Relaxed structures: Pm-3m RuAl(110) on P42/mnm MoO2(101)

9 cells of RuAl(110) on 4 of MoO2(101), with [1-13] along [010]; the film is strained by +0.9% and −3.3% in the plane and +0.9% along its normal. The learned potential PET-MAD placed the film on the substrate, for up to three pairs of terminations. DFT then relaxed up to 6 Å on each side of the interface, with the rest of the substrate held and the rest of the film rigid, and the same atoms of each slab alone.

The interface (54 Al, 40 Mo, 80 O and 54 Ru atoms), relaxed in r2SCAN+rVV10:
228
Lattice="-9.8239 0 0 -4.912 -11.2157 0 0 0 38.4" pbc="T T F"
O -13.614 -9.795 7.627
O -8.702 -9.795 7.627
O -8.486 -6.988 7.629
O -3.574 -6.988 7.629
O -8.702 -4.188 7.627
O -3.791 -4.188 7.627
O -8.486 -1.38 7.629
O -3.574 -1.38 7.629
Mo -12.435 -8.568 8.366
Mo -7.523 -8.568 8.366
Mo -9.663 -5.763 8.366
Mo -4.751 -5.763 8.366
Mo -7.523 -2.96 8.366
Mo -2.611 -2.96 8.366
Mo -9.663 -0.155 8.366
Mo -4.751 -0.155 8.366
O -11.18 -10.087 8.826
O -6.268 -10.087 8.826
O -10.923 -7.284 8.825
O -6.011 -7.284 8.825
O -11.18 -4.479 8.826
O -6.268 -4.479 8.826
O -6.011 -1.676 8.825
O -1.099 -1.676 8.825
O -13.655 -10.958 9.979
O -8.743 -10.958 9.979
O -13.36 -8.153 9.976
O -8.448 -8.153 9.976
O -8.743 -5.35 9.979
O -3.831 -5.35 9.979
O -8.448 -2.546 9.976
O -3.536 -2.546 9.976
Mo -12.216 -9.722 10.539
Mo -7.304 -9.722 10.539
Mo -9.886 -6.919 10.536
Mo -4.974 -6.919 10.536
Mo -7.304 -4.114 10.539
Mo -2.392 -4.114 10.539
Mo -9.886 -1.311 10.536
Mo -4.974 -1.311 10.536
O -10.812 -8.582 11.297
O -5.9 -8.582 11.297
O -11.289 -5.777 11.298
O -6.377 -5.777 11.298
O -10.812 -2.975 11.297
O -5.9 -2.975 11.297
O -6.377 -0.17 11.298
O -1.465 -0.17 11.298
O -13.261 -9.748 12.326
O -8.349 -9.748 12.326
O -8.839 -6.947 12.327
O -3.927 -6.947 12.327
O -8.349 -4.14 12.326
O -3.437 -4.14 12.326
O -8.839 -1.339 12.327
O -3.927 -1.339 12.327
Mo -9.824 -8.605 13.071
Mo -4.912 -8.605 13.071
Mo -12.28 -5.801 13.071
Mo -7.368 -5.801 13.071
Mo -9.824 -2.997 13.071
Mo -4.912 -2.997 13.071
Mo -7.368 -0.193 13.071
Mo -2.456 -0.193 13.071
O -10.902 -10.172 13.64
O -5.978 -10.174 13.617
O -6.302 -7.371 13.647
O -10.897 -4.569 13.636
O -5.985 -4.573 13.644
O -6.297 -1.771 13.624
O -1.388 -1.764 13.616
O -11.207 -7.367 13.656
O -13.339 -10.99 14.695
O -8.436 -10.974 14.689
O -8.772 -8.172 14.72
O -3.843 -8.188 14.702
O -8.45 -5.377 14.722
O -3.525 -5.374 14.713
O -8.769 -2.581 14.694
O -3.865 -2.57 14.706
Mo -9.867 -9.747 15.268
Mo -4.98 -9.747 15.277
Mo -12.251 -6.939 15.293
Mo -7.342 -6.947 15.29
Mo -9.905 -4.119 15.284
Mo -4.95 -4.133 15.288
Mo -7.324 -1.331 15.256
Mo -2.39 -1.314 15.267
O -6.387 -8.63 15.932
O -0.988 -0.203 15.925
O -5.886 -5.821 16.019
O -6.431 -3.038 16.024
O -1.507 -3.004 15.95
O -5.857 -0.226 15.99
O -11.319 -8.596 16.072
O -10.845 -5.78 16.077
O -8.832 -9.792 17.047
O -8.351 -1.36 17.003
O -3.423 -1.336 17.032
O -13.747 -9.833 17.056
O -3.44 -6.993 17.075
O -8.901 -4.137 17.111
O -3.996 -4.143 17.116
O -8.388 -6.988 17.224
Mo -12.356 -8.695 17.934
Mo -4.899 -5.916 17.875
Mo -9.749 -5.716 17.917
Mo -7.426 -2.982 17.883
Mo -4.854 -0.223 17.907
Mo -7.494 -8.733 17.97
Mo -2.646 -2.915 17.966
Mo -9.641 -0.253 17.976
O -11.168 -10.145 18.213
O -5.982 -7.463 18.167
O -1.079 -1.737 18.21
O -6.185 -10.216 18.317
O -6.378 -4.616 18.283
O -6.024 -1.716 18.267
O -11.364 -4.408 18.393
O -11.04 -7.277 18.532
Ru -8.164 -8.991 20.13
Ru -5.364 -7.632 20.059
Ru -12.489 -6.612 20.087
Ru -4.192 -2.797 20.1
Ru -1.551 -1.576 20.128
Ru -8.686 -0.281 20.1
Ru -10.928 -10.244 20.177
Al -5.964 -10.209 20.204
Al -10.307 -7.801 20.22
Ru -9.691 -5.297 20.168
Ru -6.975 -4.041 20.167
Al -6.453 -1.54 20.197
Al -2.086 -4.117 20.284
Al -9.12 -2.782 20.349
Al -7.566 -6.5 20.388
Al -3.747 -0.296 20.392
Al -13.132 -8.995 20.479
Al -4.753 -5.241 20.45
Ru -7.271 -10.894 22.317
Ru -4.639 -9.63 22.344
Ru -11.644 -8.394 22.346
Al -6.774 -8.373 22.344
Ru -8.961 -7.133 22.32
Ru -10.576 -3.402 22.314
Al -2.962 -2.158 22.346
Ru -7.811 -2.143 22.343
Ru -5.152 -0.912 22.318
Al -12.227 -10.863 22.394
Al -9.492 -9.657 22.396
Al -4 -7.136 22.396
Al -11.143 -5.917 22.367
Ru -6.195 -5.905 22.383
Al -8.354 -4.62 22.412
Ru -3.44 -4.644 22.357
Al -5.651 -3.404 22.367
Al -10.013 -0.924 22.354
Ru -10.855 -10.255 24.488
Al -5.952 -10.258 24.491
Al -13.038 -9.005 24.462
Ru -8.121 -9.008 24.467
Al -10.298 -7.757 24.477
Ru -5.399 -7.761 24.483
Ru -12.482 -6.516 24.487
Al -7.595 -6.519 24.476
Ru -9.764 -5.256 24.47
Al -4.832 -5.264 24.484
Ru -7.016 -4.024 24.492
Al -2.114 -4.014 24.481
Al -9.206 -2.769 24.459
Ru -4.299 -2.77 24.472
Al -6.485 -1.527 24.484
Ru -1.574 -1.533 24.479
Ru -8.678 -0.277 24.476
Al -3.756 -0.284 24.452
Al -12.216 -10.876 26.594
Ru -7.303 -10.876 26.608
Al -9.487 -9.63 26.594
Ru -4.574 -9.63 26.608
Ru -11.669 -8.384 26.608
Al -6.758 -8.383 26.594
Ru -8.94 -7.138 26.608
Al -4.029 -7.137 26.594
Al -11.124 -5.891 26.594
Ru -6.211 -5.891 26.608
Al -8.395 -4.645 26.594
Ru -3.482 -4.645 26.608
Ru -10.578 -3.399 26.608
Al -5.666 -3.399 26.594
Ru -7.849 -2.153 26.608
Al -2.937 -2.153 26.594
Al -10.032 -0.906 26.594
Ru -5.12 -0.907 26.608
Ru -10.85 -10.254 28.694
Al -5.938 -10.254 28.73
Al -13.033 -9.008 28.73
Ru -8.121 -9.008 28.694
Al -10.304 -7.761 28.73
Ru -5.392 -7.762 28.694
Ru -12.487 -6.515 28.694
Al -7.575 -6.515 28.73
Ru -9.758 -5.269 28.694
Al -4.846 -5.269 28.73
Ru -7.029 -4.023 28.694
Al -2.117 -4.023 28.73
Al -9.212 -2.777 28.73
Ru -4.301 -2.777 28.694
Al -6.483 -1.53 28.73
Ru -1.572 -1.531 28.694
Ru -8.667 -0.284 28.694
Al -3.755 -0.284 28.73
Al -12.213 -10.874 30.776
Ru -7.301 -10.875 30.826
Al -9.484 -9.628 30.776
Ru -4.572 -9.629 30.826
Ru -11.667 -8.383 30.826
Al -6.755 -8.382 30.776
Ru -8.938 -7.137 30.826
Al -4.026 -7.136 30.776
Al -11.121 -5.889 30.776
Ru -6.209 -5.891 30.826
Al -8.392 -4.643 30.776
Ru -3.48 -4.644 30.826
Ru -10.575 -3.398 30.826
Al -5.663 -3.397 30.776
Ru -7.846 -2.152 30.826
Al -2.934 -2.151 30.776
Al -10.029 -0.905 30.776
Ru -5.117 -0.906 30.826

The strained slab of Pm-3m RuAl(110) alone (54 Al and 54 Ru atoms), relaxed in r2SCAN+rVV10:
108
Lattice="-9.8239 0 0 -4.912 -11.2157 0 0 0 24" pbc="T T F"
Ru -10.964 -10.106 6.703
Al -6.052 -10.107 6.739
Al -13.147 -8.861 6.738
Ru -8.235 -8.861 6.703
Al -10.418 -7.614 6.739
Ru -5.507 -7.615 6.703
Ru -12.601 -6.368 6.703
Al -7.689 -6.368 6.738
Ru -9.873 -5.122 6.703
Al -4.961 -5.123 6.739
Ru -7.143 -3.875 6.703
Al -2.232 -3.876 6.738
Al -9.327 -2.63 6.738
Ru -4.415 -2.63 6.703
Al -6.598 -1.383 6.739
Ru -1.686 -1.384 6.703
Ru -8.781 -0.137 6.703
Al -3.869 -0.138 6.738
Al -12.329 -10.73 8.81
Ru -7.417 -10.73 8.832
Al -9.6 -9.484 8.811
Ru -4.688 -9.484 8.832
Ru -11.783 -8.238 8.832
Al -6.871 -8.238 8.811
Ru -9.054 -6.992 8.832
Al -4.142 -6.992 8.811
Al -11.237 -5.746 8.81
Ru -6.325 -5.746 8.833
Al -8.508 -4.499 8.81
Ru -3.596 -4.499 8.832
Ru -10.691 -3.253 8.833
Al -5.779 -3.253 8.811
Ru -7.963 -2.007 8.833
Al -3.051 -2.007 8.81
Al -10.146 -0.761 8.81
Ru -5.234 -0.761 8.833
Ru -10.965 -10.107 10.929
Al -6.053 -10.107 10.935
Al -13.148 -8.861 10.935
Ru -8.236 -8.861 10.93
Al -10.419 -7.615 10.935
Ru -5.507 -7.614 10.929
Ru -12.602 -6.368 10.929
Al -7.69 -6.368 10.935
Ru -9.873 -5.122 10.929
Al -4.961 -5.122 10.935
Ru -7.144 -3.876 10.929
Al -2.232 -3.876 10.935
Al -9.327 -2.63 10.935
Ru -4.415 -2.63 10.929
Al -6.599 -1.384 10.935
Ru -1.687 -1.384 10.929
Ru -8.782 -0.137 10.929
Al -3.87 -0.137 10.935
Al -12.33 -10.73 13.05
Ru -7.417 -10.73 13.064
Al -9.601 -9.484 13.05
Ru -4.689 -9.484 13.064
Ru -11.784 -8.238 13.064
Al -6.872 -8.237 13.05
Ru -9.055 -6.991 13.064
Al -4.144 -6.991 13.05
Al -11.239 -5.745 13.05
Ru -6.326 -5.745 13.064
Al -8.51 -4.499 13.05
Ru -3.597 -4.499 13.064
Ru -10.692 -3.253 13.064
Al -5.781 -3.253 13.05
Ru -7.963 -2.007 13.064
Al -3.052 -2.006 13.05
Al -10.147 -0.76 13.05
Ru -5.234 -0.761 13.064
Ru -10.964 -10.108 15.15
Al -6.052 -10.108 15.186
Al -13.147 -8.861 15.186
Ru -8.236 -8.862 15.15
Al -10.419 -7.615 15.186
Ru -5.507 -7.615 15.15
Ru -12.602 -6.369 15.15
Al -7.69 -6.369 15.186
Ru -9.873 -5.123 15.15
Al -4.961 -5.123 15.186
Ru -7.144 -3.877 15.15
Al -2.232 -3.877 15.186
Al -9.327 -2.631 15.186
Ru -4.415 -2.631 15.15
Al -6.598 -1.384 15.186
Ru -1.686 -1.385 15.15
Ru -8.781 -0.138 15.15
Al -3.869 -0.138 15.186
Al -12.327 -10.728 17.232
Al -9.598 -9.482 17.232
Al -6.869 -8.236 17.232
Al -4.14 -6.99 17.232
Al -11.236 -5.743 17.232
Al -8.507 -4.497 17.232
Al -5.778 -3.251 17.232
Al -3.049 -2.005 17.232
Al -10.144 -0.759 17.232
Ru -7.415 -10.729 17.282
Ru -4.686 -9.483 17.282
Ru -11.781 -8.237 17.282
Ru -9.052 -6.991 17.282
Ru -6.324 -5.744 17.282
Ru -3.595 -4.498 17.282
Ru -10.69 -3.252 17.282
Ru -7.961 -2.006 17.282
Ru -5.232 -0.76 17.282
